Relaxed structures: Fm-3m Al(110) on Pbcn Mo2C(101)

8 cells of Al(110) on 2 of Mo2C(101), with [3-3-2] along [1-1-1]; the film is strained by +0.0% and −5.0% in the plane and +3.0% along its normal. The learned potential PET-MAD placed the film on the substrate, for up to three pairs of terminations. DFT then relaxed up to 6 Å on each side of the interface, with the rest of the substrate held and the rest of the film rigid, and the same atoms of each slab alone.

The interface (Al72C28Mo56), relaxed in r2SCAN+rVV10:
156
Lattice="6.0462 7.0287 0 -6.0462 7.0287 0 0 0 38.4" pbc="T T F"
C -2.142 8.5 7.005
C 3.904 8.5 7.005
Mo -0.73 2.897 7.176
C -0.682 4.933 7.214
Mo -0.73 9.925 7.176
C -0.682 11.961 7.214
Mo -0.766 6.962 7.549
Mo 5.28 6.962 7.549
Mo -3.564 7.22 7.691
Mo 2.482 7.22 7.691
Mo -2.325 4.948 8.615
Mo 3.721 4.948 8.615
Mo 0.752 4.888 8.741
Mo 0.752 11.917 8.741
C 2.249 3.489 8.815
C 2.249 10.518 8.815
C -5.286 6.982 8.906
C 0.76 6.982 8.906
Mo 0.732 2.062 9.124
Mo -2.307 9.091 9.121
Mo 0.732 9.091 9.124
Mo 3.739 9.091 9.121
Mo -3.772 6.817 10.359
Mo -0.761 6.837 10.39
Mo 2.274 6.817 10.359
Mo 5.285 6.837 10.39
C -0.757 1.879 10.627
C -2.269 5.366 10.64
C 3.777 5.366 10.64
C -0.757 8.908 10.627
Mo -0.702 3.959 10.893
Mo -0.702 10.988 10.893
Mo 2.293 3.913 10.966
Mo 2.293 10.941 10.966
Mo 0.737 1.71 12.127
Mo 0.737 8.739 12.127
Mo -2.286 8.772 12.09
Mo 3.76 8.772 12.09
C 0.74 3.792 12.387
C -3.763 7.306 12.387
C 2.284 7.306 12.387
C 0.74 10.821 12.387
Mo 0.737 5.874 12.648
Mo 0.737 12.902 12.648
Mo -2.286 5.84 12.685
Mo 3.76 5.84 12.685
Mo 2.28 10.668 13.816
Mo -0.743 3.63 13.868
Mo 2.286 3.647 13.854
Mo -0.756 10.653 13.867
C -0.725 5.711 14.131
C 3.764 9.22 14.121
C -0.757 12.731 14.144
C -2.276 9.224 14.157
Mo -3.771 7.789 14.427
Mo -0.741 7.786 14.388
Mo 2.292 7.756 14.448
Mo 5.295 7.787 14.365
Mo -2.288 5.578 15.567
Mo 3.741 5.62 15.617
Mo 0.713 12.624 15.629
Mo 0.727 5.574 15.65
C 2.238 11.153 15.832
C 2.255 4.149 15.923
C -5.35 7.676 15.858
C 0.764 7.655 15.896
Mo 0.698 2.735 16.142
Mo 0.695 9.739 16.123
Mo -2.273 2.686 16.162
Mo -2.317 9.676 16.242
Mo -3.728 7.51 17.191
Mo -0.785 7.503 17.274
Mo 5.25 7.509 17.33
Mo 2.287 7.485 17.39
C -2.266 6.038 17.571
C -0.81 2.534 17.664
C 3.776 6.062 17.7
C -0.803 9.532 17.695
Mo -0.748 11.591 17.669
Mo -3.697 4.556 17.839
Mo -0.751 4.594 17.781
Mo 2.364 4.589 17.965
Al 1.043 2.333 18.771
Al 0.865 9.325 18.911
Al -5.253 6.235 19.035
Mo 3.623 9.468 19.011
Al 0.655 6.253 19.18
Mo -2.016 9.379 19.416
Al -2.455 6.666 19.518
Al 4.305 5.287 19.914
Al 5.265 7.913 20.298
Al 2.287 11.37 20.425
Al -0.95 4.452 20.486
Al 2.559 7.393 20.51
Al 2.052 4.079 20.715
Al -0.604 7.78 21.142
Al -4.318 8.392 21.128
Al -0.191 10.426 21.273
Al 3.722 9.552 21.675
Al 0.574 13.006 21.663
Al -2.814 6.531 22.374
Al 0.837 5.886 22.455
Al -2.372 9.469 22.526
Al 4.174 5.149 22.632
Al 0.111 3.265 22.656
Al 1.412 8.563 22.79
Al 5.18 7.725 22.977
Al 2.118 11.2 23.02
Al -0.875 7.632 24.027
Al -1.508 5.005 24.14
Al -4.478 8.485 24.056
Al -0.223 10.322 24.128
Al 2.175 4.136 24.187
Al 2.877 6.794 24.228
Al 0.636 12.95 24.323
Al 3.689 9.451 24.353
Al -0.101 3.274 25.711
Al 0.654 5.91 25.711
Al -3.124 6.788 25.711
Al 5.189 7.667 25.711
Al 1.41 8.545 25.711
Al -2.369 9.424 25.711
Al 2.166 11.181 25.711
Al -1.613 12.06 25.711
Al 2.167 4.149 27.177
Al -1.612 5.028 27.177
Al 2.922 6.785 27.177
Al -0.857 7.664 27.177
Al -4.636 8.542 27.177
Al 3.678 9.421 27.177
Al -0.101 10.3 27.177
Al 0.655 12.935 27.177
Al -0.105 3.27 28.602
Al 0.651 5.906 28.602
Al -3.128 6.784 28.602
Al 5.186 7.663 28.602
Al 1.407 8.542 28.602
Al -2.372 9.42 28.602
Al 2.163 11.177 28.602
Al -1.616 12.056 28.602
Al 2.16 4.145 30.082
Al -1.618 5.023 30.082
Al 2.916 6.781 30.082
Al -0.863 7.659 30.082
Al -4.641 8.538 30.082
Al 3.672 9.416 30.082
Al -0.107 10.295 30.082
Al 0.649 12.931 30.082
Al -0.11 3.265 31.478
Al 0.646 5.901 31.478
Al -3.133 6.779 31.478
Al 5.181 7.658 31.478
Al 1.402 8.537 31.478
Al -2.377 9.415 31.478
Al 2.158 11.172 31.478
Al -1.621 12.051 31.478

The strained slab of Fm-3m Al(110) alone (Al72), relaxed in r2SCAN+rVV10:
72
Lattice="6.0462 7.0287 0 -6.0462 7.0287 0 0 0 25.6" pbc="T T F"
Al -0.059 3.277 7.014
Al 0.697 5.912 7.014
Al -3.082 6.791 7.014
Al 5.231 7.67 7.014
Al 1.452 8.548 7.014
Al -2.326 9.427 7.014
Al 2.208 11.184 7.014
Al -1.571 12.063 7.014
Al 2.209 4.156 8.401
Al -1.57 5.035 8.401
Al 2.965 6.792 8.401
Al -0.814 7.67 8.401
Al -4.593 8.549 8.401
Al 3.72 9.428 8.401
Al -0.059 10.306 8.401
Al 0.697 12.942 8.401
Al -0.057 3.28 9.863
Al 0.699 5.915 9.863
Al -3.08 6.794 9.863
Al 5.233 7.673 9.863
Al 1.454 8.551 9.863
Al -2.325 9.43 9.863
Al 2.21 11.187 9.863
Al -1.569 12.066 9.863
Al 2.211 4.161 11.31
Al -1.568 5.039 11.31
Al 2.967 6.797 11.31
Al -0.812 7.675 11.31
Al -4.591 8.554 11.31
Al 3.723 9.432 11.31
Al -0.056 10.311 11.31
Al 0.7 12.947 11.31
Al -0.055 3.285 12.797
Al 0.701 5.921 12.797
Al -3.078 6.8 12.797
Al 5.235 7.678 12.797
Al 1.456 8.557 12.797
Al -2.322 9.435 12.797
Al 2.212 11.193 12.797
Al -1.567 12.071 12.797
Al 2.213 4.161 14.262
Al -1.566 5.039 14.262
Al 2.968 6.797 14.262
Al -0.81 7.675 14.262
Al -4.589 8.554 14.262
Al 3.724 9.432 14.262
Al -0.055 10.311 14.262
Al 0.701 12.947 14.262
Al -0.058 3.281 15.688
Al 0.697 5.917 15.688
Al -3.082 6.796 15.688
Al 5.232 7.674 15.688
Al 1.453 8.553 15.688
Al -2.326 9.432 15.688
Al 2.209 11.189 15.688
Al -1.57 12.067 15.688
Al 2.207 4.156 17.167
Al -1.572 5.035 17.167
Al 2.962 6.792 17.167
Al -0.817 7.671 17.167
Al -4.595 8.549 17.167
Al 3.718 9.428 17.167
Al -0.061 10.306 17.167
Al 0.695 12.942 17.167
Al -0.064 3.276 18.564
Al 0.692 5.912 18.564
Al -3.087 6.791 18.564
Al 5.227 7.669 18.564
Al 1.448 8.548 18.564
Al -2.331 9.427 18.564
Al 2.204 11.184 18.564
Al -1.575 12.062 18.564

The interface (Al72C28Mo56), relaxed in r2SCAN+rVV10:
156
Lattice="6.0462 7.0287 0 -6.0462 7.0287 0 0 0 38.4" pbc="T T F"
C -2.17 8.551 7.029
C 3.876 8.551 7.029
Mo 2.272 2.809 7.174
Mo -0.677 2.997 7.25
Mo 2.272 9.838 7.174
Mo -0.677 10.025 7.25
C -0.713 5.011 7.303
C -0.713 12.04 7.303
Mo -0.863 7.04 7.692
Mo 5.183 7.04 7.692
Mo -3.642 7.233 7.814
Mo 2.405 7.233 7.814
Mo -2.313 4.959 8.716
Mo 3.733 4.959 8.716
Mo 0.727 4.918 8.831
Mo 0.727 11.947 8.831
C 2.268 3.468 9.047
C 2.268 10.497 9.047
C -5.32 6.984 9.05
C 0.726 6.984 9.05
Mo 0.693 2.04 9.287
Mo -2.253 9.009 9.323
Mo 3.794 9.009 9.323
Mo 0.693 9.069 9.287
Mo -3.767 6.823 10.507
Mo -0.76 6.833 10.543
Mo 2.279 6.823 10.507
Mo 5.286 6.833 10.543
C -0.75 1.877 10.82
C -2.28 5.369 10.773
C 3.767 5.369 10.773
C -0.75 8.906 10.82
Mo 2.281 3.92 11.095
Mo -0.728 3.964 11.068
Mo 2.281 10.949 11.095
Mo -0.728 10.993 11.068
Mo -2.286 8.772 12.244
Mo 3.76 8.772 12.244
Mo 0.737 1.71 12.281
Mo 0.737 8.739 12.281
C 0.74 3.792 12.542
C -3.763 7.306 12.542
C 2.284 7.306 12.542
C 0.74 10.821 12.542
Mo -2.286 5.84 12.839
Mo 3.76 5.84 12.839
Mo 0.737 5.874 12.803
Mo 0.737 12.902 12.803
Mo -0.746 3.661 14.015
Mo 2.285 3.683 13.978
Mo -0.745 10.688 14.01
Mo 2.292 10.715 13.972
C -0.728 5.732 14.304
C -2.278 9.242 14.275
C 3.765 9.243 14.282
C -0.73 12.76 14.292
Mo -0.732 7.811 14.539
Mo 5.303 7.811 14.528
Mo -3.739 7.776 14.59
Mo 2.29 7.782 14.601
Mo 3.744 5.604 15.727
Mo -2.286 5.602 15.753
Mo 0.721 5.594 15.826
Mo 0.727 12.628 15.814
C 2.262 4.136 16.043
C -5.313 7.682 16.028
C 2.254 11.176 16.016
C 0.705 7.663 16.068
Mo 0.704 2.738 16.25
Mo 0.703 9.749 16.236
Mo -2.262 2.705 16.305
Mo -2.257 9.717 16.294
Mo 2.314 7.52 17.437
Mo -3.758 7.508 17.459
Mo 5.26 7.568 17.482
Mo -0.74 7.556 17.623
C 3.773 6.052 17.743
C -0.731 2.562 17.782
C -2.256 6.051 17.754
C -0.738 9.594 17.762
Mo -0.761 11.627 17.936
Mo -3.752 4.571 18.047
Mo -0.746 4.595 18.021
Mo 2.302 4.609 18.077
Al 0.955 9.38 18.945
Al 0.897 2.381 19.039
Al -2.453 9.405 19.018
Al 3.735 9.419 19.114
Al -5.343 6.4 19.314
Al 0.858 6.336 19.478
Al -2.6 6.417 19.726
Al 3.868 6.574 19.765
Al -0.551 11.09 20.536
Al -0.677 4.335 20.748
Al -0.812 8.071 20.688
Al 2.198 11.095 20.719
Al 2.702 4.274 20.773
Al 1.982 8.3 21.273
Al 0.001 1.712 21.427
Al -5.161 6.21 21.869
Al -3.299 8.473 21.932
Al -2.499 5.769 22.297
Al 0.423 6.37 22.501
Al 4.148 7.227 22.549
Al -2.27 2.938 22.55
Al 1.185 3.737 22.805
Al -0.273 9.219 22.909
Al -1.221 11.727 22.906
Al 1.522 11.042 23.737
Al 1.998 8.26 24.083
Al -0.283 1.995 24.201
Al -1.027 4.682 24.249
Al 2.634 5.608 24.168
Al -1.809 7.355 24.228
Al -2.642 9.924 24.236
Al 0.446 13.468 24.364
Al 1.204 3.804 25.693
Al -3.33 5.561 25.693
Al 0.449 6.439 25.693
Al 4.228 7.318 25.693
Al -4.086 8.197 25.693
Al -0.307 9.075 25.693
Al 3.472 9.954 25.693
Al -1.063 11.711 25.693
Al -0.308 2.043 27.158
Al -1.063 4.679 27.158
Al 2.716 5.558 27.158
Al -1.819 7.315 27.158
Al 1.96 8.194 27.158
Al -2.575 9.951 27.158
Al 1.204 10.829 27.158
Al 0.448 13.465 27.158
Al 1.208 3.8 28.584
Al -3.327 5.557 28.584
Al 0.452 6.436 28.584
Al 4.231 7.314 28.584
Al -4.083 8.193 28.584
Al -0.304 9.071 28.584
Al 3.475 9.95 28.584
Al -1.06 11.707 28.584
Al -0.302 2.039 30.063
Al -1.058 4.675 30.063
Al 2.721 5.553 30.063
Al -1.813 7.31 30.063
Al 1.966 8.189 30.063
Al -2.569 9.946 30.063
Al 1.21 10.825 30.063
Al 0.454 13.461 30.063
Al 1.213 3.795 31.46
Al -3.322 5.552 31.46
Al 0.457 6.431 31.46
Al 4.236 7.309 31.46
Al -4.078 8.188 31.46
Al -0.299 9.066 31.46
Al 3.48 9.945 31.46
Al -1.055 11.702 31.46

The interface (Al72C28Mo56), relaxed in r2SCAN+rVV10:
156
Lattice="6.0462 7.0287 0 -6.0462 7.0287 0 0 0 38.4" pbc="T T F"
Mo -2.553 5.167 6.786
Mo 3.493 5.167 6.786
Mo 2.345 3.003 7.591
C -0.711 5.082 7.595
C -2.245 8.597 7.577
C 3.801 8.597 7.577
Mo 2.345 10.032 7.591
C -0.711 12.111 7.595
Mo -0.698 2.973 7.676
Mo -0.698 10.002 7.676
Mo -3.634 7.131 8.146
Mo 2.413 7.131 8.146
Mo -0.861 7.107 8.161
Mo 5.185 7.107 8.161
Mo 0.67 4.881 9.175
Mo 0.67 11.909 9.175
Mo -2.255 4.874 9.261
Mo 3.791 4.874 9.261
C -5.281 6.957 9.462
C 0.766 6.957 9.462
C 2.231 3.448 9.551
C 2.231 10.476 9.551
Mo 0.66 2.024 9.729
Mo 0.66 9.053 9.729
Mo -2.287 9.006 9.813
Mo 3.759 9.006 9.813
Mo -3.767 6.833 10.95
Mo 2.279 6.833 10.95
Mo -0.728 6.814 10.974
Mo 5.319 6.814 10.974
C -0.75 1.864 11.273
C -2.28 5.397 11.287
C 3.766 5.397 11.287
C -0.75 8.893 11.273
Mo -0.743 3.953 11.54
Mo -0.743 10.982 11.54
Mo 2.284 3.93 11.569
Mo 2.284 10.958 11.569
Mo 0.737 1.71 12.745
Mo 0.737 8.739 12.745
Mo -2.286 8.772 12.708
Mo 3.76 8.772 12.708
C 0.74 3.792 13.006
C -3.763 7.306 13.006
C 2.284 7.306 13.006
C 0.74 10.821 13.006
Mo -2.283 5.849 13.303
Mo 3.767 5.843 13.303
Mo 0.756 5.875 13.293
Mo 0.751 12.899 13.273
Mo -0.725 3.662 14.498
Mo 2.299 3.7 14.48
Mo -0.732 10.668 14.505
Mo 2.292 10.708 14.459
C 3.768 9.251 14.741
C -0.731 5.739 14.768
C -2.282 9.259 14.797
C -0.733 12.753 14.767
Mo -3.756 7.782 15.039
Mo -0.738 7.83 15.006
Mo 5.3 7.819 14.98
Mo 2.301 7.76 15.075
Mo -2.253 5.583 16.216
Mo 0.764 5.578 16.22
Mo 3.796 5.601 16.241
Mo 0.751 12.587 16.211
C 2.267 4.131 16.542
C -5.296 7.646 16.458
C 0.771 7.655 16.528
C 2.262 11.139 16.492
Mo 0.645 2.721 16.67
Mo 0.647 9.736 16.683
Mo 3.739 9.695 16.762
Mo -2.359 9.665 16.854
Mo -3.707 7.439 17.827
Mo -0.773 7.506 17.936
Mo 5.302 7.495 17.907
Mo 2.3 7.471 17.978
C -0.702 2.541 18.215
C -0.78 9.543 18.23
C -2.313 6.016 18.293
C 3.809 5.997 18.27
Al -3.85 4.576 18.486
Al 2.132 4.769 18.527
Mo -0.688 11.559 18.657
Mo -0.98 4.558 18.805
Al 1.125 2.212 19.251
Al 3.699 9.309 19.43
Al 0.728 9.29 19.618
Al -5.191 6.627 19.932
Al 0.57 6.604 19.978
Al 4.19 6.595 20.179
Al -2.285 6.909 20.224
Al -2.562 10.563 20.551
Al 0.619 4.031 20.962
Al -2.096 4.265 21.334
Al -0.062 11.565 21.279
Al 1.174 1.488 21.812
Al 3.05 8.533 21.8
Al 2.317 5.856 21.858
Al -3.796 6.09 22.511
Al 0.457 7.922 22.468
Al -2.371 8.643 22.551
Al 4.933 6.886 22.832
Al 1.639 10.413 22.934
Al -0.742 2.609 23.074
Al -2.026 11.289 23.119
Al 0.061 5.266 23.163
Al 1.716 3.34 24.236
Al -2.252 4.376 24.337
Al -1.458 6.963 24.4
Al -5.078 7.787 24.421
Al -0.534 9.527 24.433
Al 0.233 12.208 24.399
Al 2.434 6.063 24.457
Al 3.172 8.661 24.469
Al -0.59 2.539 25.909
Al 0.166 5.174 25.909
Al -3.613 6.053 25.909
Al 4.7 6.931 25.909
Al 0.922 7.81 25.909
Al -2.857 8.689 25.909
Al 1.677 10.446 25.909
Al -2.102 11.324 25.909
Al 1.678 3.414 27.374
Al -2.101 4.293 27.374
Al 2.434 6.05 27.374
Al -1.345 6.928 27.374
Al -5.124 7.807 27.374
Al 3.189 8.686 27.374
Al -0.59 9.564 27.374
Al 0.166 12.2 27.374
Al -0.593 2.535 28.8
Al 0.162 5.17 28.8
Al -3.616 6.049 28.8
Al 4.697 6.928 28.8
Al 0.918 7.806 28.8
Al -2.861 8.685 28.8
Al 1.674 10.442 28.8
Al -2.105 11.321 28.8
Al 1.672 3.41 30.279
Al -2.107 4.288 30.279
Al 2.428 6.045 30.279
Al -1.351 6.924 30.279
Al -5.13 7.802 30.279
Al 3.183 8.681 30.279
Al -0.595 9.56 30.279
Al 0.16 12.195 30.279
Al -0.598 2.53 31.676
Al 0.157 5.165 31.676
Al -3.622 6.044 31.676
Al 4.692 6.923 31.676
Al 0.913 7.801 31.676
Al -2.866 8.68 31.676
Al 1.669 10.437 31.676
Al -2.11 11.316 31.676
